Relaxed crystal structures

ScInTe3 (Fddd), relaxed in r2SCAN:
{"group": "Fddd", "origin": 2, "cell": {"a": 8.476, "b": 11.591, "c": 26.351}, "sites": [["In", "16g", 0.125, 0.125, 0.0523], ["Sc", "16g", 0.125, 0.125, 0.3747], ["Te", "16e", 0.3965, 0.125, 0.125], ["Te", "32h", 0.1241, 0.3826, 0.5453]]}

Sc3SbTe3 (P21/m), relaxed in r2SCAN:
{"group": "P2_1/m", "cell": {"a": 10.228, "b": 4.152, "c": 10.297, "beta": 110.15}, "sites": [["Sc", "2e", 0.0565, 0.25, 0.6911], ["Sc", "2e", 0.3005, 0.25, 0.4348], ["Sc", "2e", 0.5632, 0.25, 0.1848], ["Te", "2e", 0.9393, 0.75, 0.8068], ["Sb", "2e", 0.1888, 0.75, 0.5661], ["Te", "2e", 0.4386, 0.75, 0.3151], ["Te", "2e", 0.6837, 0.75, 0.0647]]}

Sc3SbTe3 (Amm2), relaxed in r2SCAN:
{"group": "Amm2", "cell": {"a": 4.133, "b": 8.368, "c": 11.649}, "sites": [["Sc", "2a", 0, 0, 0.494], ["Sc", "4e", 0.5, 0.2413, 0.2471], ["Sb", "2a", 0, 0, 0.2401], ["Te", "2a", 0, 0, 0.7483], ["Te", "4e", 0.5, 0.2516, -0.0038]]}

BiSc3Te3 (P21/m), relaxed in r2SCAN:
{"group": "P2_1/m", "cell": {"a": 10.3, "b": 4.176, "c": 10.352, "beta": 110.03}, "sites": [["Sc", "2e", 0.0554, 0.25, 0.6973], ["Sc", "2e", 0.3028, 0.25, 0.4316], ["Sc", "2e", 0.5611, 0.25, 0.1825], ["Te", "2e", 0.9368, 0.75, 0.8083], ["Bi", "2e", 0.1879, 0.75, 0.5664], ["Te", "2e", 0.4408, 0.75, 0.3158], ["Te", "2e", 0.6827, 0.75, 0.0647]]}

CaSc3SbTe4 (P21/m), relaxed in r2SCAN:
{"group": "P2_1/m", "cell": {"a": 18.163, "b": 4.214, "c": 7.228, "beta": 97.58}, "sites": [["Sc", "2e", -0.0014, 0.25, 0.7424], ["Te", "2e", 0.0928, 0.75, 0.9463], ["Ca", "2e", 0.2029, 0.25, 0.1498], ["Te", "2e", 0.3125, 0.75, 0.3576], ["Sc", "2e", 0.4059, 0.25, 0.5577], ["Sb", "2e", 0.5002, 0.75, 0.7477], ["Sc", "2e", 0.5956, 0.25, 0.9514], ["Te", "2e", 0.686, 0.75, 0.1459], ["Te", "2e", 0.9073, 0.75, 0.5514]]}

CaBiSc3Te4 (P2/m), relaxed in r2SCAN:
{"group": "P2/m", "cell": {"a": 18.202, "b": 4.234, "c": 7.247, "beta": 97.12}, "sites": [["Sc", "1a", 0, 0, 0], ["Sc", "1f", 0, 0.5, 0.5], ["Te", "2n", 0.0935, 0.5, 0.1912], ["Te", "2m", 0.091, 0, 0.6998], ["Ca", "2m", 0.2011, 0, 0.4041], ["Te", "2n", 0.3099, 0.5, 0.6117], ["Te", "2m", 0.3112, 0, 0.1058], ["Sc", "2m", 0.4021, 0, 0.8059], ["Sc", "2n", 0.4005, 0.5, 0.301], ["Bi", "1e", 0.5, 0.5, 0], ["Bi", "1g", 0.5, 0, 0.5]]}
